Relaxed structures: Rh2CdIn3

In Rh2CdIn3, every In atom was replaced by Ga, Zr, Sn or Pb. Each began in the structure of Rh2CdIn3, and the atoms and the lattice relaxed within its symmetry.

Rh2CdIn3 (Fmmm), relaxed in LDA (VASP):
{"group": "Fmmm", "cell": {"a": 5.918, "b": 8.948, "c": 9.125}, "sites": [["Cd", "4b", 0, 0, 0.5], ["In", "4a", 0, 0, 0], ["In", "8c", 0, 0.25, 0.25], ["Rh", "8d", 0.25, 0, 0.25]]}

Rh2CdIn3 (Fmmm), relaxed in mBEEF (VASP):
{"group": "Fmmm", "cell": {"a": 5.953, "b": 9.074, "c": 9.297}, "sites": [["Cd", "4b", 0, 0, 0.5], ["In", "4a", 0, 0, 0], ["In", "8c", 0, 0.25, 0.25], ["Rh", "8d", 0.25, 0, 0.25]]}

Rh2CdGa3 (Fmmm), unstable to distortion according to a learned potential, relaxed in PBEsol (our DFT code):
{"group": "Fmmm", "cell": {"a": 5.655, "b": 8.319, "c": 8.989}, "sites": [["Cd", "4b", 0, 0, 0.5], ["Ga", "4a", 0, 0, 0], ["Ga", "8c", 0, 0.25, 0.25], ["Rh", "8d", 0.25, 0, 0.25]]}

Rh2CdGa3 (Fmmm), unstable to distortion according to a learned potential, relaxed in mBEEF (VASP):
{"group": "Fmmm", "cell": {"a": 5.673, "b": 8.296, "c": 9.093}, "sites": [["Cd", "4b", 0, 0, 0.5], ["Ga", "4a", 0, 0, 0], ["Ga", "8c", 0, 0.25, 0.25], ["Rh", "8d", 0.25, 0, 0.25]]}

Rh2CdGa3 (Fmmm), unstable to distortion according to a learned potential, relaxed in HSE06 (our DFT code):
{"group": "Fmmm", "cell": {"a": 5.674, "b": 8.35, "c": 9.067}, "sites": [["Cd", "4b", 0, 0, 0.5], ["Ga", "4a", 0, 0, 0], ["Ga", "8c", 0, 0.25, 0.25], ["Rh", "8d", 0.25, 0, 0.25]]}

Rh2Zr3Cd (Fmmm), unstable to distortion according to a learned potential, relaxed in PBEsol (our DFT code):
{"group": "Fmmm", "cell": {"a": 6.082, "b": 9.03, "c": 9.11}, "sites": [["Cd", "4b", 0, 0, 0.5], ["Rh", "8d", 0.25, 0, 0.25], ["Zr", "4a", 0, 0, 0], ["Zr", "8c", 0, 0.25, 0.25]]}

Rh2Zr3Cd (Fmmm), unstable to distortion according to a learned potential, relaxed in mBEEF (VASP):
{"group": "Fmmm", "cell": {"a": 6.113, "b": 9.047, "c": 9.192}, "sites": [["Cd", "4b", 0, 0, 0.5], ["Rh", "8d", 0.25, 0, 0.25], ["Zr", "4a", 0, 0, 0], ["Zr", "8c", 0, 0.25, 0.25]]}

Rh2Zr3Cd (Fmmm), unstable to distortion according to a learned potential, relaxed in HSE06 (our DFT code):
{"group": "Fmmm", "cell": {"a": 6.111, "b": 9.078, "c": 9.199}, "sites": [["Cd", "4b", 0, 0, 0.5], ["Rh", "8d", 0.25, 0, 0.25], ["Zr", "4a", 0, 0, 0], ["Zr", "8c", 0, 0.25, 0.25]]}

Rh2CdSn3 (Fmmm), unstable to distortion according to a learned potential, relaxed in PBEsol (our DFT code):
{"group": "Fmmm", "cell": {"a": 6.171, "b": 8.888, "c": 9.137}, "sites": [["Cd", "4b", 0, 0, 0.5], ["Rh", "8d", 0.25, 0, 0.25], ["Sn", "4a", 0, 0, 0], ["Sn", "8c", 0, 0.25, 0.25]]}

Rh2CdSn3 (Fmmm), unstable to distortion according to a learned potential, relaxed in mBEEF (VASP):
{"group": "Fmmm", "cell": {"a": 6.207, "b": 8.8, "c": 9.169}, "sites": [["Cd", "4b", 0, 0, 0.5], ["Rh", "8d", 0.25, 0, 0.25], ["Sn", "4a", 0, 0, 0], ["Sn", "8c", 0, 0.25, 0.25]]}

Rh2CdSn3 (Fmmm), unstable to distortion according to a learned potential, relaxed in HSE06 (our DFT code):
{"group": "Fmmm", "cell": {"a": 6.205, "b": 8.815, "c": 9.201}, "sites": [["Cd", "4b", 0, 0, 0.5], ["Rh", "8d", 0.25, 0, 0.25], ["Sn", "4a", 0, 0, 0], ["Sn", "8c", 0, 0.25, 0.25]]}

Rh2CdPb3 (Fmmm), unstable to distortion according to a learned potential, relaxed in PBEsol (our DFT code):
{"group": "Fmmm", "cell": {"a": 6.316, "b": 9.242, "c": 9.414}, "sites": [["Cd", "4b", 0, 0, 0.5], ["Pb", "4a", 0, 0, 0], ["Pb", "8c", 0, 0.25, 0.25], ["Rh", "8e", 0.25, 0.25, 0]]}

Rh2CdPb3 (Fmmm), unstable to distortion according to a learned potential, relaxed in LDA (VASP):
{"group": "Fmmm", "cell": {"a": 6.287, "b": 9.149, "c": 9.309}, "sites": [["Cd", "4b", 0, 0, 0.5], ["Pb", "4a", 0, 0, 0], ["Pb", "8c", 0, 0.25, 0.25], ["Rh", "8e", 0.25, 0.25, 0]]}

Rh2CdPb3 (Fmmm), unstable to distortion according to a learned potential, relaxed in mBEEF (VASP):
{"group": "Fmmm", "cell": {"a": 6.333, "b": 9.33, "c": 9.37}, "sites": [["Cd", "4b", 0, 0, 0.5], ["Pb", "4a", 0, 0, 0], ["Pb", "8c", 0, 0.25, 0.25], ["Rh", "8e", 0.25, 0.25, 0]]}

Rh2CdPb3 (Fmmm), unstable to distortion according to a learned potential, relaxed in HSE06 (our DFT code):
{"group": "Fmmm", "cell": {"a": 6.361, "b": 9.339, "c": 9.356}, "sites": [["Cd", "4b", 0, 0, 0.5], ["Pb", "4a", 0, 0, 0], ["Pb", "8c", 0, 0.25, 0.25], ["Rh", "8d", 0.25, 0, 0.25]]}

Rh2Zr3Cd (Fmmm), held on the lattice of Rh2CdIn3, relaxed in r2SCAN (our DFT code):
{"group": "Fmmm", "cell": {"a": 5.998, "b": 9.076, "c": 9.27}, "sites": [["Cd", "4b", 0, 0, 0.5], ["Rh", "8d", 0.25, 0, 0.25], ["Zr", "4a", 0, 0, 0], ["Zr", "8c", 0, 0.25, 0.25]]}

Rh2Zr3Cd (Fmmm), held on the lattice of Rh2CdIn3, relaxed in PBEsol (our DFT code):
{"group": "Fmmm", "cell": {"a": 5.956, "b": 9.034, "c": 9.208}, "sites": [["Cd", "4b", 0, 0, 0.5], ["Rh", "8d", 0.25, 0, 0.25], ["Zr", "4a", 0, 0, 0], ["Zr", "8c", 0, 0.25, 0.25]]}

Rh2Zr3Cd (Fmmm), held on the lattice of Rh2CdIn3, relaxed in mBEEF (VASP):
{"group": "Fmmm", "cell": {"a": 5.953, "b": 9.072, "c": 9.297}, "sites": [["Cd", "4b", 0, 0, 0.5], ["Rh", "8d", 0.25, 0, 0.25], ["Zr", "4a", 0, 0, 0], ["Zr", "8c", 0, 0.25, 0.25]]}

Rh2Zr3Cd (Fmmm), held on the lattice of Rh2CdIn3, relaxed in HSE06 (our DFT code):
{"group": "Fmmm", "cell": {"a": 5.99, "b": 9.07, "c": 9.275}, "sites": [["Cd", "4b", 0, 0, 0.5], ["Rh", "8d", 0.25, 0, 0.25], ["Zr", "4a", 0, 0, 0], ["Zr", "8c", 0, 0.25, 0.25]]}
